Relaxed point defects in Ir6B2Sn4Ge (Amm2)

Each is one defect in a periodic cell, named by the atoms that it adds and removes. Nearby atoms may have rearranged, and its site needn't be the most stable one. Unless it was free, the lattice is the bulk crystal's, which may come from another functional.

One interstitial H atom (B2GeHIr6Sn4), relaxed in r2SCAN with the lattice free:
14
Lattice="-5.6527 -0.1477 -0.3304 -0.3902 -0.0933 -6.6248 0.4255 -5.6771 9.8493" pbc="T T T"
Ir -4.759 -0.265 -5.156
H -1.945 -0.346 -3.491
Ir -4.082 -1.553 -1.087
Ir -1.305 -1.415 -0.916
Sn -2.851 -3.847 -0.193
B -2.851 -0.082 -0.155
Sn -0.006 -2.316 1.306
Ir -4.161 -4.452 2.146
Ir -1.373 -4.354 2.287
B -5.605 -5.903 2.923
Sn -2.833 -2.093 3.046
Sn 0.124 -3.428 4.613
Ir -1.532 -5.741 4.779
Ge -5.03 -5.828 7.067
